Relaxed structures from a DFT study of interstitial Cl in amorphous In-Zn oxide (In:Zn = 1:2)

They can include metastable forms and reference structures, such as a clean host or a free molecule. Learned potentials proposed many of the starting structures, and made any amorphous part.

A periodic cell (In24O84Zn48), relaxed in r2SCAN:
156
Lattice="12.4766 0 0 0 12.4766 0 0 0 12.4766" pbc="T T T"
O 10.788 6.582 0.079
O 7.65 7.236 0.069
O 9.642 9.29 0.134
O 8.758 0.61 0.163
O 2.732 9.84 0.176
O 11.303 11.565 0.222
In 6.627 0.017 0.546
In 0.819 10.67 0.526
O 11.602 2.306 0.786
In 7.427 9.178 0.773
Zn 9.504 2.279 1.038
Zn 9.974 5.134 1.091
O 5.285 9.27 1.141
O 2.108 3.153 1.243
O 0.95 5.587 1.235
Zn 10.836 8.151 1.273
O 4.506 12.159 1.293
O 4.879 3.326 1.469
In 3.295 5.062 1.491
In 9.686 11.643 1.517
O 5.346 6.02 1.577
O 0.137 8.95 1.622
O 3.036 7.242 1.715
In 6.657 4.469 1.803
Zn 3.744 10.392 1.764
In 0.169 3.735 1.922
O 7.794 10.934 1.946
O 8.601 3.931 1.969
Zn 1.122 7.327 2.09
O 0.962 11.788 2.433
O 6.651 1.037 2.559
O 9.91 1.052 2.616
In 5.016 7.772 2.613
O 11.031 4.802 2.783
O 7.143 8.22 2.842
Zn 2.61 2.31 2.902
Zn 5.319 2.382 3.134
In 11.887 0.53 3.188
O 10.591 7.909 3.209
Zn 5.152 12.288 3.157
O 0.679 2.234 3.338
O 10.762 11.053 3.348
O 3.039 4.348 3.544
Zn 11.902 9.452 3.467
Zn 8.205 1.104 3.647
O 3.267 9.862 3.595
Zn 7.279 10.044 3.639
Zn 9.399 4.096 3.75
O 3.859 1.209 3.842
O 6.161 3.99 3.914
Zn 8.709 7.624 3.85
O 0.941 6.994 3.992
Zn 1.731 11.066 4.035
In 11.367 6.298 4.439
O 4.304 7.047 4.438
Zn 4.642 5.046 4.506
Zn 1.679 5.248 4.525
O 5.913 11.076 4.462
O 9.19 5.873 4.635
Zn 2.473 8.148 4.554
O 8.728 2.686 4.831
O 8.541 9.281 4.948
O 0.611 9.653 5.04
Zn 9.663 10.87 4.969
Zn 0.529 2.614 5.222
O 8.489 12.42 5.249
O 11.692 1.092 5.29
O 12.422 4.51 5.271
Zn 4.426 10.173 5.27
Zn 6.86 3.087 5.549
Zn 9.823 1.393 5.759
O 1.838 12.051 5.778
O 5.835 1.499 5.926
In 3.752 0.991 5.987
O 2.24 2.566 6.184
O 2.368 5.932 6.19
O 3.277 8.963 6.272
Zn 8.583 5.431 6.409
O 11.488 7.224 6.4
Zn 11.659 9.122 6.45
Zn 12.331 12.152 6.435
O 4.792 4.829 6.508
Zn 4.389 6.831 6.502
In 6.687 12.119 6.457
Zn 7.681 8.83 6.607
O 10.847 10.866 6.597
O 4.574 11.561 6.719
Zn 2.983 4.223 6.96
In 1.891 10.341 7.049
Zn 11.868 4.339 7.097
O 7.468 4.007 7.158
O 5.922 7.989 7.172
O 8.59 7.193 7.344
In 1.232 7.047 7.432
O 10.05 4.602 7.542
O 7.872 10.602 7.473
O 9.808 1.179 7.687
Zn 1.528 1.549 7.818
Zn 9.533 11.642 7.855
Zn 8.963 3.001 8.002
O 0.557 8.94 7.965
Zn 5.822 4.393 8.14
O 3.385 1.134 8.178
O 0.125 2.873 8.201
Zn 4.327 8.807 8.184
O 0.376 0.017 8.341
In 10.415 6.657 8.345
O 3.168 7.277 8.4
O 12.426 5.809 8.521
O 6.467 12.455 8.743
Zn 11.434 1.365 8.751
O 2.779 4.338 8.94
In 7.078 7.209 8.869
O 2.614 10.679 8.918
In 4.381 11.835 8.908
Zn 0.881 4.312 9.34
Zn 3.65 2.603 9.359
O 5.319 9.849 9.392
O 5.684 5.856 9.462
O 5.501 3.113 9.569
In 7.317 10.617 9.634
Zn 6.597 1.527 9.805
O 8.406 2.431 9.792
O 8.795 5.944 9.834
O 10.859 8.153 9.898
O 9.364 11.52 9.867
Zn 0.406 8.423 9.952
O 7.993 8.676 9.976
Zn 1.273 11.562 9.989
In 3.608 6.124 10.062
O 11.139 1.421 10.627
Zn 9.248 0.882 10.784
In 8.107 4.231 10.779
O 0.198 10.122 10.868
O 1.486 7.174 11.003
In 10.621 10.286 10.988
O 4.292 11.815 10.972
O 3.267 2.111 11.219
O 0.394 4.233 11.188
In 9.27 7.481 11.238
Zn 11.3 3.192 11.392
O 4.46 7.68 11.363
In 4.734 9.86 11.495
O 6.303 1.565 11.724
In 5.033 3.2 11.815
Zn 2.034 3.432 11.818
O 3.534 4.868 11.791
O 6.809 10.687 11.773
O 1.407 12.425 11.802
Zn 0.189 6.082 11.966
O 9.673 3.85 12.077
O 6.596 4.642 12.074
Zn 5.877 6.546 12.127
Zn 3.315 0.39 12.197
Zn 12.215 0.805 12.186
Zn 2.724 7.892 12.368

A periodic cell (In24O84Zn48), relaxed in r2SCAN:
156
Lattice="12.4766 0 0 0 12.4766 0 0 0 12.4766" pbc="T T T"
O 8.748 0.637 0.105
O 10.796 6.619 0.092
O 7.655 7.236 0.051
O 9.655 9.322 0.143
O 2.685 9.808 0.137
O 11.302 11.579 0.204
In 6.658 0.024 0.578
In 0.776 10.662 0.669
O 11.646 2.26 0.76
In 7.432 9.177 0.762
Zn 9.518 2.3 0.99
Zn 9.993 5.157 1.083
O 5.277 9.263 1.122
O 2.122 3.201 1.237
O 0.927 5.63 1.244
Zn 10.817 8.169 1.317
O 4.509 12.13 1.28
O 4.894 3.364 1.446
In 3.308 5.077 1.481
O 5.351 6.042 1.54
In 9.657 11.647 1.468
O 3.03 7.242 1.726
O 0.108 8.96 1.735
Zn 3.724 10.367 1.731
In 6.67 4.508 1.793
In 0.164 3.756 1.881
O 8.614 3.97 1.941
O 7.758 10.949 1.928
Zn 1.127 7.345 2.148
O 6.648 1.063 2.539
O 0.903 11.801 2.491
O 9.862 1.089 2.551
In 5.011 7.773 2.607
O 11.036 4.822 2.782
O 7.134 8.217 2.796
Zn 2.608 2.385 2.928
In 11.843 0.61 3.082
Zn 5.343 2.433 3.109
Zn 5.117 12.331 3.14
O 0.675 2.282 3.313
O 10.562 7.941 3.259
O 10.659 11.092 3.309
O 3.034 4.413 3.547
Zn 11.83 9.528 3.533
O 3.215 9.801 3.54
Zn 8.197 1.135 3.628
Zn 7.15 10.038 3.608
Zn 9.395 4.113 3.736
O 3.898 1.297 3.804
O 6.175 4.032 3.911
Zn 8.667 7.626 3.866
Zn 1.781 11.101 4.027
O 0.942 7.104 4.07
O 5.803 11.085 4.425
Zn 4.645 5.063 4.536
Zn 1.655 5.286 4.534
In 11.348 6.315 4.454
O 4.374 7.065 4.474
O 9.172 5.879 4.645
Zn 2.61 8.08 4.588
O 8.729 2.703 4.818
O 8.397 9.274 4.929
Zn 9.53 10.84 4.903
O 11.647 1.097 5.182
Zn 0.517 2.609 5.204
O 0.309 10.128 5.18
O 8.45 12.444 5.219
O 12.416 4.524 5.267
Zn 4.267 10.284 5.313
Zn 6.869 3.111 5.546
O 2.216 12.039 5.658
Zn 9.801 1.395 5.758
O 5.861 1.519 5.943
In 3.808 0.998 5.96
Zn 12.081 11.918 6.044
O 2.258 2.58 6.129
O 2.376 5.946 6.193
O 3.069 9.069 6.274
Zn 8.572 5.438 6.429
O 11.465 7.231 6.409
O 4.793 4.823 6.531
In 6.707 12.124 6.451
Zn 4.399 6.815 6.606
Zn 7.599 8.842 6.616
Zn 11.519 9.117 6.563
O 10.575 10.766 6.591
O 4.702 11.547 6.787
Zn 2.967 4.219 6.956
Zn 11.877 4.313 7.101
In 1.698 10.555 7.127
O 7.477 3.996 7.177
O 5.847 8.045 7.213
In 1.236 7.103 7.408
O 8.55 7.201 7.361
O 10.056 4.596 7.542
O 7.816 10.6 7.497
Zn 1.503 1.43 7.624
O 9.806 1.173 7.684
O 0.35 12.346 7.824
Zn 9.47 11.652 7.883
Zn 8.983 2.989 8.013
O 0.495 8.961 7.984
O 3.35 1.088 8.164
O 0.15 2.805 8.162
Zn 5.831 4.381 8.159
Zn 4.161 8.954 8.183
In 10.409 6.644 8.35
O 3.179 7.276 8.375
O 12.443 5.806 8.494
Zn 11.538 1.19 8.637
O 6.499 12.472 8.815
O 2.778 4.321 8.935
In 7.021 7.267 8.879
O 2.742 10.497 8.872
In 4.436 11.841 8.896
Zn 3.61 2.56 9.337
Zn 0.873 4.272 9.302
O 5.355 9.835 9.427
O 5.697 5.849 9.483
O 5.465 3.097 9.564
In 7.336 10.621 9.654
Zn 6.619 1.563 9.837
O 8.426 2.44 9.823
O 8.842 5.968 9.841
O 10.87 8.186 9.903
Zn 0.415 8.403 9.948
O 9.403 11.496 9.885
In 3.593 6.119 10.039
O 7.988 8.679 10.004
O 11.23 1.36 10.531
Zn 1.992 11.096 10.567
Zn 9.32 0.866 10.739
In 8.179 4.265 10.783
O 3.953 11.678 10.934
O 1.503 7.139 10.979
O 0.309 10.056 10.975
In 10.721 10.286 10.976
O 3.255 2.111 11.218
O 0.395 4.235 11.165
In 9.288 7.514 11.24
Zn 11.341 3.123 11.339
O 4.453 7.656 11.359
In 4.777 9.81 11.496
O 6.118 1.457 11.711
In 5.031 3.226 11.787
Zn 2.037 3.447 11.805
O 3.538 4.878 11.779
O 6.772 10.713 11.775
Zn 0.186 6.081 11.957
O 1.496 12.39 12.033
Zn 12.288 0.77 12.115
O 9.748 3.844 12.067
O 6.635 4.62 12.056
Zn 5.892 6.53 12.086
Zn 3.408 0.482 12.298
Zn 2.715 7.859 12.364

A periodic cell (ClIn24O84Zn48, charge -1), relaxed in r2SCAN:
157
Lattice="12.4766 0 0 0 12.4766 0 0 0 12.4766" pbc="T T T"
O 8.773 0.604 0.097
O 9.635 9.314 0.131
O 2.649 9.815 0.11
O 11.307 11.558 0.172
In 6.67 0.051 0.581
O 11.665 2.248 0.717
In 0.762 10.658 0.659
In 7.364 9.228 0.775
Zn 9.555 2.244 0.996
Zn 10.284 5.212 1.001
O 5.21 9.27 1.083
O 2.135 3.18 1.221
O 0.879 5.595 1.209
Zn 10.831 8.171 1.295
O 4.486 12.134 1.262
O 4.883 3.336 1.446
In 3.329 5.053 1.477
O 5.349 6.012 1.546
In 9.68 11.618 1.468
Cl 8.456 6.331 1.695
O 3.001 7.213 1.708
O 0.123 8.947 1.724
Zn 3.687 10.379 1.7
In 6.708 4.429 1.799
In 0.186 3.698 1.881
O 7.769 10.964 1.925
Zn 1.095 7.299 2.122
O 8.383 3.295 2.16
O 0.956 11.777 2.486
O 6.606 0.99 2.561
O 9.949 1.005 2.553
In 4.971 7.772 2.587
O 11.028 4.743 2.748
O 7.015 8.353 2.84
Zn 2.627 2.368 2.916
In 11.887 0.54 3.121
Zn 5.357 2.403 3.115
Zn 5.082 12.302 3.126
O 0.697 2.24 3.318
O 10.596 7.934 3.261
O 10.704 11.032 3.295
Zn 8.234 1.364 3.506
O 3.011 4.396 3.536
O 3.236 9.779 3.522
Zn 11.859 9.472 3.551
Zn 7.179 10.121 3.641
Zn 9.323 4.131 3.657
O 3.89 1.276 3.813
Zn 8.654 7.64 3.847
O 6.134 4.016 3.934
Zn 1.809 11.067 4.038
O 0.924 7.086 4.051
Zn 4.621 5.057 4.536
Zn 1.63 5.267 4.518
In 11.32 6.294 4.453
O 4.343 7.048 4.465
O 5.787 11.107 4.452
Zn 2.589 8.063 4.572
O 9.181 5.858 4.66
O 8.758 2.759 4.905
O 8.433 9.279 4.924
Zn 9.539 10.88 4.872
O 8.442 0.003 5.112
O 11.66 1.081 5.202
Zn 0.517 2.597 5.207
O 12.387 4.507 5.247
O 0.331 10.109 5.181
Zn 4.303 10.239 5.327
Zn 6.871 3.118 5.558
Zn 9.791 1.368 5.728
O 2.177 12.053 5.666
In 3.795 0.991 5.963
O 5.838 1.542 5.961
O 2.257 2.579 6.135
Zn 12.114 11.91 6.066
O 2.339 5.919 6.174
O 3.066 9.064 6.244
Zn 8.56 5.419 6.432
O 11.459 7.236 6.403
In 6.706 12.147 6.364
O 4.787 4.848 6.54
Zn 4.417 6.833 6.592
Zn 7.646 8.857 6.632
Zn 11.516 9.123 6.554
O 10.581 10.778 6.57
O 4.694 11.553 6.786
Zn 2.97 4.223 6.951
Zn 11.846 4.324 7.085
In 1.721 10.546 7.127
O 7.462 3.992 7.202
O 5.843 8.089 7.194
In 1.22 7.096 7.384
O 8.509 7.172 7.353
O 7.797 10.667 7.432
Zn 1.502 1.426 7.634
O 10.044 4.607 7.576
O 9.793 1.179 7.67
Zn 9.461 11.662 7.856
O 0.357 12.338 7.855
Zn 8.975 2.987 8.008
O 0.51 8.967 7.957
O 0.135 2.8 8.125
O 3.347 1.082 8.175
Zn 5.841 4.444 8.176
Zn 4.172 8.949 8.185
In 10.38 6.671 8.344
O 3.179 7.272 8.322
O 12.432 5.805 8.479
Zn 11.522 1.192 8.621
O 6.498 0.022 8.835
O 2.772 4.317 8.931
In 6.998 7.381 8.935
O 2.786 10.462 8.862
In 4.46 11.839 8.889
Zn 3.632 2.566 9.325
Zn 0.86 4.26 9.264
O 5.418 9.785 9.428
O 5.686 5.919 9.472
O 5.474 3.133 9.567
In 7.362 10.673 9.644
O 8.268 8.82 9.67
Zn 6.639 1.601 9.833
O 8.453 2.478 9.851
O 8.853 6.005 9.873
O 10.913 8.208 9.861
Zn 0.427 8.4 9.921
O 9.438 11.543 9.86
In 3.554 6.134 10.016
O 11.233 1.39 10.516
Zn 2.023 11.05 10.578
Zn 9.329 0.877 10.74
In 8.212 4.303 10.816
O 1.541 7.129 10.91
O 0.318 10.053 10.945
In 10.727 10.283 10.928
O 3.966 11.652 10.92
O 0.407 4.215 11.132
O 3.271 2.105 11.204
In 9.264 7.609 11.19
O 4.356 7.661 11.33
Zn 11.329 3.138 11.351
In 4.807 9.779 11.474
O 6.148 1.484 11.708
In 5.04 3.232 11.786
Zn 2.046 3.438 11.787
O 3.548 4.876 11.769
O 6.771 10.769 11.755
Zn 0.233 6.081 11.879
O 7.285 7.668 11.917
O 1.5 12.384 12.015
Zn 12.292 0.757 12.078
O 9.759 3.893 12.148
O 6.645 4.636 12.067
Zn 5.785 6.494 12.079
Zn 3.407 0.472 12.276
O 10.913 6.729 12.411
Zn 2.681 7.872 12.359

A periodic cell (ClIn24O84Zn48, charge -1), relaxed in HSE06:
157
Lattice="12.4766 0 0 0 12.4766 0 0 0 12.4766" pbc="T T T"
O 8.771 0.602 0.097
O 9.633 9.308 0.108
O 2.629 9.808 0.105
O 11.292 11.549 0.184
In 6.668 0.044 0.578
O 11.68 2.253 0.714
In 0.751 10.652 0.654
In 7.354 9.23 0.769
Zn 9.553 2.248 0.995
Zn 10.29 5.224 1.008
O 5.199 9.248 1.068
O 2.14 3.219 1.242
O 0.829 5.598 1.205
Zn 10.827 8.17 1.283
O 4.49 12.119 1.265
O 4.893 3.348 1.441
In 3.352 5.051 1.482
O 5.357 6.006 1.543
In 9.673 11.631 1.477
Cl 8.453 6.318 1.718
O 3 7.189 1.694
O 0.12 8.945 1.713
Zn 3.686 10.364 1.685
In 6.713 4.428 1.792
In 0.184 3.699 1.88
O 7.774 10.955 1.91
Zn 1.094 7.289 2.125
O 8.379 3.3 2.155
O 6.614 0.986 2.548
O 9.959 1.005 2.546
O 0.917 11.764 2.486
In 4.977 7.757 2.571
O 11.035 4.739 2.752
O 7.006 8.353 2.819
Zn 2.624 2.408 2.952
In 11.881 0.542 3.125
Zn 5.37 2.405 3.1
Zn 5.08 12.321 3.123
O 0.688 2.24 3.31
O 10.601 7.93 3.26
O 10.682 11.035 3.296
Zn 8.239 1.364 3.5
O 3.016 4.417 3.541
Zn 11.852 9.486 3.53
O 3.224 9.785 3.513
Zn 7.151 10.113 3.627
Zn 9.322 4.136 3.653
O 3.901 1.3 3.818
Zn 8.66 7.646 3.842
O 6.141 4.014 3.928
Zn 1.795 11.067 4.028
O 0.924 7.099 4.053
O 4.355 7.053 4.447
O 5.775 11.114 4.446
Zn 4.635 5.061 4.537
Zn 1.633 5.293 4.526
In 11.32 6.3 4.456
Zn 2.61 8.072 4.566
O 9.194 5.861 4.666
O 8.762 2.752 4.897
O 8.402 9.277 4.918
Zn 9.525 10.864 4.881
O 8.44 12.474 5.112
O 11.662 1.07 5.193
Zn 0.513 2.603 5.199
O 12.392 4.513 5.246
O 0.319 10.132 5.185
Zn 4.257 10.293 5.325
Zn 6.877 3.111 5.556
Zn 9.787 1.36 5.727
O 2.264 12.006 5.654
In 3.815 0.993 5.968
O 5.849 1.529 5.963
O 2.268 2.568 6.12
Zn 12.073 11.896 6.071
O 2.342 5.93 6.186
O 3.066 9.063 6.25
In 6.705 12.134 6.339
Zn 8.576 5.423 6.44
O 11.448 7.228 6.405
O 4.786 4.85 6.539
Zn 4.42 6.834 6.594
Zn 7.644 8.862 6.642
Zn 11.534 9.116 6.562
O 10.56 10.756 6.582
O 4.721 11.559 6.803
Zn 2.972 4.223 6.95
Zn 11.848 4.349 7.086
In 1.725 10.546 7.12
O 7.467 3.993 7.196
O 5.849 8.077 7.209
In 1.24 7.095 7.405
O 8.518 7.173 7.365
O 7.782 10.681 7.436
Zn 1.517 1.426 7.621
O 10.049 4.614 7.594
O 9.8 1.182 7.671
O 0.369 12.34 7.822
O 0.527 8.959 7.95
Zn 9.448 11.661 7.865
Zn 8.971 2.994 8.021
O 0.15 2.807 8.106
O 3.358 1.088 8.174
Zn 5.843 4.43 8.176
Zn 4.172 8.955 8.181
In 10.381 6.67 8.347
O 3.184 7.27 8.335
O 12.441 5.814 8.474
Zn 11.538 1.208 8.609
O 6.491 0.012 8.881
O 2.78 4.317 8.931
In 7.002 7.358 8.919
O 2.777 10.484 8.85
In 4.46 11.84 8.892
Zn 3.632 2.562 9.346
Zn 0.867 4.264 9.258
O 5.401 9.8 9.432
O 5.691 5.916 9.466
O 5.472 3.129 9.577
In 7.344 10.665 9.645
O 8.22 8.807 9.683
O 10.888 8.208 9.842
Zn 6.639 1.604 9.857
O 8.453 2.491 9.867
O 8.859 5.997 9.883
Zn 0.403 8.406 9.926
O 9.431 11.525 9.869
In 3.572 6.132 10.012
O 11.24 1.386 10.509
Zn 2.017 11.041 10.581
Zn 9.339 0.87 10.739
In 8.234 4.306 10.838
O 1.529 7.133 10.905
O 0.289 10.062 10.943
In 10.711 10.283 10.944
O 3.956 11.639 10.917
O 0.417 4.207 11.12
O 3.276 2.115 11.226
In 9.256 7.611 11.181
O 4.365 7.663 11.316
Zn 11.344 3.13 11.359
In 4.803 9.779 11.467
O 6.139 1.483 11.73
In 5.048 3.232 11.789
Zn 2.062 3.464 11.807
O 3.569 4.887 11.77
O 6.758 10.761 11.759
Zn 0.225 6.075 11.869
O 7.311 7.65 11.958
O 1.49 12.371 12.024
Zn 12.279 0.741 12.081
O 6.657 4.624 12.064
Zn 5.795 6.493 12.076
O 9.776 3.893 12.154
Zn 3.405 0.46 12.27
Zn 2.69 7.865 12.344
O 10.895 6.732 12.397

A periodic cell (In24O84Zn48), relaxed in HSE06:
156
Lattice="12.4766 0 0 0 12.4766 0 0 0 12.4766" pbc="T T T"
O 7.644 7.263 0.032
O 8.747 0.636 0.109
O 10.778 6.62 0.08
O 9.651 9.311 0.122
O 2.668 9.804 0.127
O 11.285 11.569 0.215
In 6.655 0.019 0.575
In 0.764 10.656 0.665
O 11.659 2.268 0.752
In 7.422 9.182 0.758
Zn 9.523 2.301 0.99
Zn 10.004 5.156 1.087
O 5.269 9.243 1.11
O 0.9 5.625 1.244
O 2.125 3.227 1.254
Zn 10.818 8.164 1.304
O 4.517 12.116 1.28
O 4.9 3.37 1.44
In 3.316 5.075 1.483
O 5.358 6.032 1.546
In 9.65 11.661 1.478
O 3.032 7.222 1.71
O 0.106 8.957 1.724
Zn 3.722 10.351 1.714
In 6.666 4.499 1.787
In 0.164 3.753 1.884
O 8.604 3.98 1.937
O 7.763 10.942 1.916
Zn 1.129 7.335 2.151
O 6.655 1.056 2.53
O 9.876 1.087 2.548
O 0.863 11.783 2.494
In 5.014 7.76 2.592
O 11.04 4.817 2.784
O 7.125 8.219 2.785
Zn 2.605 2.416 2.959
In 11.838 0.604 3.096
Zn 5.352 2.429 3.095
Zn 5.116 12.341 3.138
O 0.664 2.276 3.306
O 10.563 7.936 3.254
O 10.636 11.093 3.313
O 3.033 4.43 3.548
Zn 11.82 9.54 3.514
O 3.205 9.799 3.527
Zn 8.201 1.131 3.628
Zn 7.128 10.035 3.6
Zn 9.383 4.125 3.732
O 3.906 1.311 3.81
O 6.177 4.026 3.903
Zn 8.668 7.637 3.863
Zn 1.77 11.091 4.019
O 0.939 7.114 4.072
O 5.788 11.088 4.422
Zn 4.652 5.065 4.534
Zn 1.653 5.308 4.543
In 11.344 6.321 4.456
O 4.385 7.067 4.458
O 9.176 5.883 4.646
Zn 2.626 8.085 4.585
O 8.734 2.698 4.81
O 8.371 9.275 4.928
Zn 9.515 10.832 4.918
O 11.647 1.087 5.179
Zn 0.513 2.614 5.197
O 0.298 10.144 5.181
O 8.442 12.442 5.224
O 12.414 4.527 5.263
Zn 4.228 10.327 5.314
Zn 6.873 3.103 5.542
O 2.294 11.989 5.646
Zn 9.797 1.387 5.757
O 5.865 1.509 5.948
In 3.822 0.996 5.964
O 2.268 2.569 6.115
Zn 12.052 11.905 6.054
O 2.376 5.954 6.202
O 3.069 9.066 6.28
Zn 8.585 5.446 6.437
O 11.441 7.224 6.406
In 6.703 12.12 6.449
O 4.794 4.826 6.528
Zn 4.412 6.815 6.605
Zn 7.603 8.848 6.631
Zn 11.54 9.11 6.566
O 10.561 10.748 6.602
O 4.723 11.549 6.807
Zn 2.971 4.219 6.954
Zn 11.876 4.345 7.101
In 1.708 10.554 7.124
O 7.483 3.994 7.167
O 5.853 8.04 7.228
In 1.266 7.104 7.435
O 8.549 7.2 7.378
O 7.805 10.616 7.503
Zn 1.519 1.434 7.618
O 10.058 4.608 7.562
O 9.812 1.179 7.686
O 0.367 12.349 7.797
Zn 9.463 11.652 7.893
Zn 8.98 2.999 8.026
O 0.514 8.952 7.974
O 0.162 2.814 8.141
O 3.361 1.091 8.165
Zn 5.84 4.374 8.157
Zn 4.166 8.957 8.181
In 10.407 6.65 8.352
O 3.192 7.271 8.389
O 12.451 5.819 8.484
Zn 11.553 1.208 8.625
O 6.492 12.467 8.845
O 2.786 4.319 8.935
In 7.024 7.266 8.88
O 2.74 10.511 8.864
In 4.437 11.84 8.9
Zn 0.879 4.282 9.292
Zn 3.615 2.555 9.354
O 5.349 9.841 9.436
O 5.709 5.851 9.472
O 5.465 3.099 9.573
In 7.324 10.619 9.656
O 8.425 2.455 9.838
Zn 6.62 1.569 9.853
O 8.846 5.966 9.855
O 10.852 8.182 9.89
O 9.398 11.487 9.895
In 3.623 6.108 10.033
Zn 0.39 8.409 9.955
O 7.979 8.683 9.989
O 11.239 1.359 10.524
Zn 1.992 11.08 10.577
Zn 9.331 0.867 10.742
In 8.196 4.272 10.802
O 3.948 11.662 10.931
O 1.483 7.146 10.978
O 0.28 10.067 10.972
In 10.704 10.288 10.989
O 3.263 2.118 11.236
O 0.406 4.225 11.152
In 9.277 7.523 11.231
Zn 11.353 3.119 11.348
O 4.455 7.656 11.345
In 4.78 9.806 11.49
O 6.114 1.455 11.726
In 5.04 3.224 11.789
Zn 2.053 3.467 11.822
O 3.558 4.887 11.78
O 6.764 10.708 11.779
Zn 0.181 6.071 11.952
O 1.488 12.376 12.046
Zn 12.275 0.754 12.117
O 9.757 3.84 12.073
O 6.642 4.611 12.056
Zn 5.89 6.527 12.094
Zn 3.407 0.468 12.291
Zn 2.718 7.853 12.346
